Relaxed structures from a DFT study of CNH2 adsorbed on Si-terminated IrSi(011) (axes b < a < c)

They can include metastable forms and reference structures, such as a clean host or a free molecule. Learned potentials proposed many of the starting structures, and made any amorphous part.

A slab (CH2Ir48NSi48), relaxed in rev-vdW-DF2 with the first 48 atoms held:
100
Lattice="13.176 0 0 -5.5698 11.9409 0 0 0 22.5" pbc="T T F"
Si 6.923 2.416 6
Si -0.296 2.818 6
Si 2.237 5.401 6
Si 8.194 5.803 6
Si -2.449 8.386 6
Si 3.507 8.788 6
Si 6.04 11.371 6
Si -1.179 11.774 6
Ir 0.398 0.6 6.788
Ir 4.62 2.107 6.788
Ir 8.888 3.585 6.788
Ir -0.066 5.092 6.788
Ir 4.201 6.571 6.788
Ir 8.423 8.078 6.788
Ir -0.485 9.556 6.788
Ir 3.737 11.063 6.788
Ir 6.696 0.194 7.05
Ir 10.963 1.672 7.05
Ir 2.009 3.179 7.05
Ir 6.277 4.657 7.05
Ir -2.677 6.164 7.05
Ir 1.59 7.643 7.05
Ir 5.812 9.15 7.05
Ir -3.096 10.628 7.05
Si 2.703 0.961 7.837
Si 8.66 1.364 7.837
Si 11.193 3.947 7.837
Si 3.973 4.349 7.837
Si 6.506 6.932 7.837
Si -0.713 7.334 7.837
Si 1.82 9.917 7.837
Si 7.777 10.319 7.837
Si 12.434 0.724 8.916
Si 5.215 1.126 8.916
Si 7.747 3.709 8.916
Si 0.528 4.111 8.916
Si 3.061 6.694 8.916
Si 9.018 7.096 8.916
Si -1.625 9.68 8.916
Si 4.331 10.082 8.916
Ir 10.131 0.415 9.704
Ir 1.222 1.894 9.704
Ir 5.444 3.401 9.704
Ir 9.712 4.879 9.704
Ir 0.758 6.386 9.704
Ir 5.025 7.864 9.704
Ir -3.929 9.371 9.704
Ir 0.339 10.849 9.704
Ir 7.524 1.502 9.909
Ir 2.845 4.494 9.919
Ir 7.122 5.978 9.925
Ir -1.853 7.477 9.917
Ir 2.431 8.951 9.921
Ir 6.656 10.472 9.933
Ir -2.259 11.939 9.918
Ir -1.385 2.974 9.991
Si 9.488 2.668 10.721
Si 2.628 11.234 10.733
Si 3.522 2.281 10.759
Si -1.18 5.282 10.758
Si 4.834 5.639 10.753
Si 7.311 8.254 10.767
Si 0.138 8.625 10.75
Si -4.559 11.62 10.765
Si 5.301 11.48 11.846
Si 0.166 2.197 11.873
Si 6.194 2.543 11.883
Si 8.653 5.158 11.886
Si 1.48 5.52 11.886
Si 3.949 8.132 11.882
Si -3.227 8.505 11.888
Si -0.777 11.12 11.877
Ir 6.849 0.312 12.588
Ir 2.203 3.315 12.623
Ir 6.355 4.863 12.616
Ir -2.502 6.307 12.643
Ir 1.632 7.854 12.611
Ir 5.986 9.29 12.626
Ir -3.109 10.868 12.571
Ir 4.24 1.378 12.821
Ir 8.469 2.889 12.827
Ir -0.469 4.36 12.803
Ir 3.727 5.893 12.819
Ir 8.019 7.342 12.834
Ir -0.993 8.887 12.806
Ir 3.331 10.324 12.793
Ir 11.106 1.794 12.907
Ir 7.551 11.891 13.178
Si 9.058 0.639 13.392
Si 4.471 3.664 13.421
Si -0.24 6.644 13.421
Si 5.691 7.058 13.438
Si 0.986 10.042 13.41
Si 1.96 1.126 13.47
Si 10.386 4.107 13.465
Si 8.233 9.609 13.466
C 11.913 0.855 14.426
N 11.737 0.877 15.731
H 11.081 1.527 16.164
H 12.278 0.267 16.341

A slab (CH2Ir48NSi48), relaxed in rev-vdW-DF2 with the first 48 atoms held:
100
Lattice="13.176 0 0 -5.5698 11.9409 0 0 0 22.5" pbc="T T F"
Si 6.923 2.416 6
Si -0.296 2.818 6
Si 2.237 5.401 6
Si 8.194 5.803 6
Si -2.449 8.386 6
Si 3.507 8.788 6
Si 6.04 11.371 6
Si -1.179 11.774 6
Ir 0.398 0.6 6.788
Ir 4.62 2.107 6.788
Ir 8.888 3.585 6.788
Ir -0.066 5.092 6.788
Ir 4.201 6.571 6.788
Ir 8.423 8.078 6.788
Ir -0.485 9.556 6.788
Ir 3.737 11.063 6.788
Ir 6.696 0.194 7.05
Ir 10.963 1.672 7.05
Ir 2.009 3.179 7.05
Ir 6.277 4.657 7.05
Ir -2.677 6.164 7.05
Ir 1.59 7.643 7.05
Ir 5.812 9.15 7.05
Ir -3.096 10.628 7.05
Si 2.703 0.961 7.837
Si 8.66 1.364 7.837
Si 11.193 3.947 7.837
Si 3.973 4.349 7.837
Si 6.506 6.932 7.837
Si -0.713 7.334 7.837
Si 1.82 9.917 7.837
Si 7.777 10.319 7.837
Si 12.434 0.724 8.916
Si 5.215 1.126 8.916
Si 7.747 3.709 8.916
Si 0.528 4.111 8.916
Si 3.061 6.694 8.916
Si 9.018 7.096 8.916
Si -1.625 9.68 8.916
Si 4.331 10.082 8.916
Ir 10.131 0.415 9.704
Ir 1.222 1.894 9.704
Ir 5.444 3.401 9.704
Ir 9.712 4.879 9.704
Ir 0.758 6.386 9.704
Ir 5.025 7.864 9.704
Ir -3.929 9.371 9.704
Ir 0.339 10.849 9.704
Ir 7.524 1.504 9.91
Ir -1.379 2.973 9.914
Ir 2.838 4.487 9.92
Ir 7.116 5.968 9.924
Ir -1.85 7.468 9.906
Ir 2.426 8.951 9.918
Ir 6.635 10.457 9.92
Ir -2.26 11.932 9.919
Si 3.508 2.273 10.741
Si 9.503 2.649 10.748
Si -1.167 5.25 10.735
Si 4.821 5.635 10.741
Si 7.332 8.253 10.73
Si 0.127 8.62 10.74
Si 2.619 11.232 10.739
Si -4.539 11.588 10.729
Si -3.242 8.45 11.846
Si 5.212 11.464 11.839
Si 0.094 2.116 11.887
Si 6.128 2.489 11.882
Si 8.591 5.1 11.879
Si 1.449 5.466 11.885
Si 3.901 8.118 11.885
Si -0.792 11.084 11.875
Ir 6.829 0.278 12.582
Ir 10.965 1.842 12.602
Ir 2.14 3.243 12.596
Ir 6.284 4.82 12.599
Ir -2.534 6.242 12.566
Ir 1.595 7.811 12.585
Ir 5.94 9.257 12.628
Ir -3.102 10.769 12.59
Ir 7.46 11.798 12.746
Ir 4.178 1.33 12.79
Ir 8.363 2.874 12.808
Ir -0.497 4.319 12.798
Ir 3.687 5.866 12.797
Ir 8.001 7.311 12.766
Ir -1.011 8.839 12.8
Ir 3.292 10.305 12.812
Si 9.083 0.64 13.429
Si 1.837 1.01 13.433
Si 4.396 3.609 13.404
Si 10.345 4.035 13.422
Si -0.282 6.601 13.407
Si 5.678 7.009 13.403
Si 0.96 10.005 13.416
Si 8.423 9.482 13.693
C 6.782 10.073 14.29
H 5.195 10.846 15.315
N 6.175 10.552 15.375
H 6.706 10.841 16.194

A slab (CH2Ir48NSi48), relaxed in rev-vdW-DF2 with the first 48 atoms held:
100
Lattice="13.176 0 0 -5.5698 11.9409 0 0 0 22.5" pbc="T T F"
Si 6.923 2.416 6
Si -0.296 2.818 6
Si 2.237 5.401 6
Si 8.194 5.803 6
Si -2.449 8.386 6
Si 3.507 8.788 6
Si 6.04 11.371 6
Si -1.179 11.774 6
Ir 0.398 0.6 6.788
Ir 4.62 2.107 6.788
Ir 8.888 3.585 6.788
Ir -0.066 5.092 6.788
Ir 4.201 6.571 6.788
Ir 8.423 8.078 6.788
Ir -0.485 9.556 6.788
Ir 3.737 11.063 6.788
Ir 6.696 0.194 7.05
Ir 10.963 1.672 7.05
Ir 2.009 3.179 7.05
Ir 6.277 4.657 7.05
Ir -2.677 6.164 7.05
Ir 1.59 7.643 7.05
Ir 5.812 9.15 7.05
Ir -3.096 10.628 7.05
Si 2.703 0.961 7.837
Si 8.66 1.364 7.837
Si 11.193 3.947 7.837
Si 3.973 4.349 7.837
Si 6.506 6.932 7.837
Si -0.713 7.334 7.837
Si 1.82 9.917 7.837
Si 7.777 10.319 7.837
Si 12.434 0.724 8.916
Si 5.215 1.126 8.916
Si 7.747 3.709 8.916
Si 0.528 4.111 8.916
Si 3.061 6.694 8.916
Si 9.018 7.096 8.916
Si -1.625 9.68 8.916
Si 4.331 10.082 8.916
Ir 10.131 0.415 9.704
Ir 1.222 1.894 9.704
Ir 5.444 3.401 9.704
Ir 9.712 4.879 9.704
Ir 0.758 6.386 9.704
Ir 5.025 7.864 9.704
Ir -3.929 9.371 9.704
Ir 0.339 10.849 9.704
Ir -1.36 2.981 9.901
Ir 2.832 4.484 9.906
Ir 7.11 5.956 9.905
Ir -1.85 7.471 9.913
Ir 2.424 8.947 9.913
Ir 6.639 10.455 9.912
Ir -2.261 11.927 9.909
Ir 7.557 1.552 10.006
Si 3.498 2.263 10.731
Si 9.561 2.668 10.718
Si -1.176 5.258 10.747
Si 4.803 5.642 10.724
Si 7.315 8.234 10.735
Si 0.134 8.615 10.737
Si 2.625 11.225 10.748
Si -4.555 11.602 10.73
Si 0.077 2.1 11.873
Si 6.041 2.422 11.862
Si 8.598 5.088 11.857
Si 1.438 5.462 11.878
Si 3.896 8.082 11.879
Si -3.249 8.426 11.88
Si -0.794 11.063 11.886
Si 5.234 11.409 11.873
Ir 10.924 1.832 12.544
Ir 6.249 4.781 12.536
Ir 6.825 0.227 12.614
Ir 2.138 3.235 12.563
Ir -2.537 6.21 12.588
Ir 1.59 7.791 12.586
Ir 5.959 9.2 12.581
Ir -3.108 10.768 12.573
Ir 4.154 1.3 12.799
Ir 8.236 2.8 12.763
Ir -0.481 4.291 12.793
Ir 3.668 5.838 12.789
Ir 7.988 7.263 12.788
Ir -1.02 8.811 12.784
Ir 3.307 10.261 12.794
Ir 7.462 11.801 12.777
Si 9.103 0.585 13.438
Si 1.821 1.024 13.414
Si 4.369 3.595 13.418
Si -0.289 6.579 13.42
Si 5.655 6.984 13.392
Si 8.203 9.554 13.409
Si 0.952 9.969 13.417
Si 10.436 3.996 13.525
C 8.865 3.623 14.447
N 8.266 3.858 15.585
H 7.274 3.642 15.709
H 8.745 4.334 16.35

A slab (CH2Ir48NSi48), relaxed in rev-vdW-DF2 with the first 48 atoms held:
100
Lattice="13.176 0 0 -5.5698 11.9409 0 0 0 22.5" pbc="T T F"
Si 6.923 2.416 6
Si -0.296 2.818 6
Si 2.237 5.401 6
Si 8.194 5.803 6
Si -2.449 8.386 6
Si 3.507 8.788 6
Si 6.04 11.371 6
Si -1.179 11.774 6
Ir 0.398 0.6 6.788
Ir 4.62 2.107 6.788
Ir 8.888 3.585 6.788
Ir -0.066 5.092 6.788
Ir 4.201 6.571 6.788
Ir 8.423 8.078 6.788
Ir -0.485 9.556 6.788
Ir 3.737 11.063 6.788
Ir 6.696 0.194 7.05
Ir 10.963 1.672 7.05
Ir 2.009 3.179 7.05
Ir 6.277 4.657 7.05
Ir -2.677 6.164 7.05
Ir 1.59 7.643 7.05
Ir 5.812 9.15 7.05
Ir -3.096 10.628 7.05
Si 2.703 0.961 7.837
Si 8.66 1.364 7.837
Si 11.193 3.947 7.837
Si 3.973 4.349 7.837
Si 6.506 6.932 7.837
Si -0.713 7.334 7.837
Si 1.82 9.917 7.837
Si 7.777 10.319 7.837
Si 12.434 0.724 8.916
Si 5.215 1.126 8.916
Si 7.747 3.709 8.916
Si 0.528 4.111 8.916
Si 3.061 6.694 8.916
Si 9.018 7.096 8.916
Si -1.625 9.68 8.916
Si 4.331 10.082 8.916
Ir 10.131 0.415 9.704
Ir 1.222 1.894 9.704
Ir 5.444 3.401 9.704
Ir 9.712 4.879 9.704
Ir 0.758 6.386 9.704
Ir 5.025 7.864 9.704
Ir -3.929 9.371 9.704
Ir 0.339 10.849 9.704
Ir 7.526 1.505 9.913
Ir -1.371 2.98 9.912
Ir 7.115 5.96 9.911
Ir -1.845 7.479 9.916
Ir 2.428 8.947 9.913
Ir 6.647 10.463 9.917
Ir -2.26 11.928 9.914
Ir 2.84 4.487 9.982
Si 3.502 2.271 10.74
Si 9.511 2.652 10.739
Si -1.172 5.263 10.736
Si 4.839 5.64 10.743
Si 7.319 8.245 10.749
Si 2.631 11.226 10.743
Si 0.14 8.622 10.751
Si -4.537 11.6 10.752
Si 0.155 2.123 11.873
Si 6.14 2.506 11.871
Si 8.612 5.133 11.879
Si 1.463 5.506 11.872
Si 3.92 8.118 11.887
Si -3.228 8.478 11.888
Si -0.777 11.104 11.882
Si 5.26 11.455 11.88
Ir 6.843 0.298 12.577
Ir 11.002 1.858 12.579
Ir 6.318 4.834 12.597
Ir -2.521 6.261 12.588
Ir 1.623 7.828 12.612
Ir 5.971 9.248 12.602
Ir -3.07 10.787 12.625
Ir 4.166 1.357 12.784
Ir 8.385 2.883 12.801
Ir 2.103 3.32 12.751
Ir -0.491 4.347 12.8
Ir 3.71 5.855 12.798
Ir 8.007 7.317 12.807
Ir -0.984 8.855 12.812
Ir 3.319 10.314 12.811
Ir 7.497 11.835 12.788
Si 9.11 0.654 13.405
Si 4.475 3.62 13.434
Si 10.357 4.044 13.411
Si -0.269 6.623 13.413
Si 5.671 7.032 13.411
Si 8.222 9.596 13.431
Si 0.985 10.027 13.414
Si 1.881 0.953 13.607
C 1.717 2.552 14.536
N 1.467 3.071 15.71
H 1.418 4.086 15.835
H 1.277 2.489 16.525

A slab (CH2Ir48NSi48), relaxed in rev-vdW-DF2 with the first 48 atoms held:
100
Lattice="13.176 0 0 -5.5698 11.9409 0 0 0 22.5" pbc="T T F"
Si 6.923 2.416 6
Si -0.296 2.818 6
Si 2.237 5.401 6
Si 8.194 5.803 6
Si -2.449 8.386 6
Si 3.507 8.788 6
Si 6.04 11.371 6
Si -1.179 11.774 6
Ir 0.398 0.6 6.788
Ir 4.62 2.107 6.788
Ir 8.888 3.585 6.788
Ir -0.066 5.092 6.788
Ir 4.201 6.571 6.788
Ir 8.423 8.078 6.788
Ir -0.485 9.556 6.788
Ir 3.737 11.063 6.788
Ir 6.696 0.194 7.05
Ir 10.963 1.672 7.05
Ir 2.009 3.179 7.05
Ir 6.277 4.657 7.05
Ir -2.677 6.164 7.05
Ir 1.59 7.643 7.05
Ir 5.812 9.15 7.05
Ir -3.096 10.628 7.05
Si 2.703 0.961 7.837
Si 8.66 1.364 7.837
Si 11.193 3.947 7.837
Si 3.973 4.349 7.837
Si 6.506 6.932 7.837
Si -0.713 7.334 7.837
Si 1.82 9.917 7.837
Si 7.777 10.319 7.837
Si 12.434 0.724 8.916
Si 5.215 1.126 8.916
Si 7.747 3.709 8.916
Si 0.528 4.111 8.916
Si 3.061 6.694 8.916
Si 9.018 7.096 8.916
Si -1.625 9.68 8.916
Si 4.331 10.082 8.916
Ir 10.131 0.415 9.704
Ir 1.222 1.894 9.704
Ir 5.444 3.401 9.704
Ir 9.712 4.879 9.704
Ir 0.758 6.386 9.704
Ir 5.025 7.864 9.704
Ir -3.929 9.371 9.704
Ir 0.339 10.849 9.704
Ir 7.529 1.506 9.923
Ir -1.376 2.978 9.922
Ir 2.839 4.483 9.907
Ir 7.112 5.963 9.922
Ir -1.845 7.473 9.934
Ir 2.418 8.938 9.907
Ir 6.645 10.467 9.916
Ir -2.263 11.924 9.921
Si 3.517 2.264 10.733
Si 9.513 2.645 10.747
Si -1.144 5.251 10.719
Si 4.818 5.633 10.739
Si 7.303 8.254 10.72
Si 2.628 11.221 10.735
Si 0.119 8.631 10.771
Si -4.542 11.603 10.759
Si 1.465 5.455 11.824
Si -3.254 8.502 11.812
Si 0.1 2.129 11.884
Si 6.126 2.48 11.881
Si 8.568 5.106 11.871
Si 3.914 8.103 11.865
Si -0.79 11.017 11.912
Si 5.253 11.453 11.886
Ir 6.819 0.247 12.579
Ir 10.977 1.843 12.616
Ir 2.148 3.256 12.572
Ir 6.275 4.819 12.603
Ir -2.605 6.264 12.643
Ir 1.612 7.823 12.555
Ir 5.95 9.236 12.583
Ir -3.068 10.773 12.663
Ir 4.188 1.32 12.786
Ir 8.364 2.864 12.8
Ir -0.516 4.346 12.806
Ir 3.679 5.856 12.793
Ir 7.971 7.316 12.77
Ir 3.299 10.286 12.795
Ir 7.494 11.826 12.812
Ir -1.025 8.716 13.021
Si 9.082 0.624 13.404
Si 1.86 1.05 13.423
Si 4.4 3.602 13.41
Si 10.341 4.015 13.45
Si 5.648 7.022 13.414
Si 8.199 9.582 13.413
Si 0.967 9.986 13.465
Si -0.009 6.498 13.573
C -2.222 7.52 14.14
N -2.639 7.553 15.391
H 9.849 6.883 15.737
H -2.349 8.308 16.012
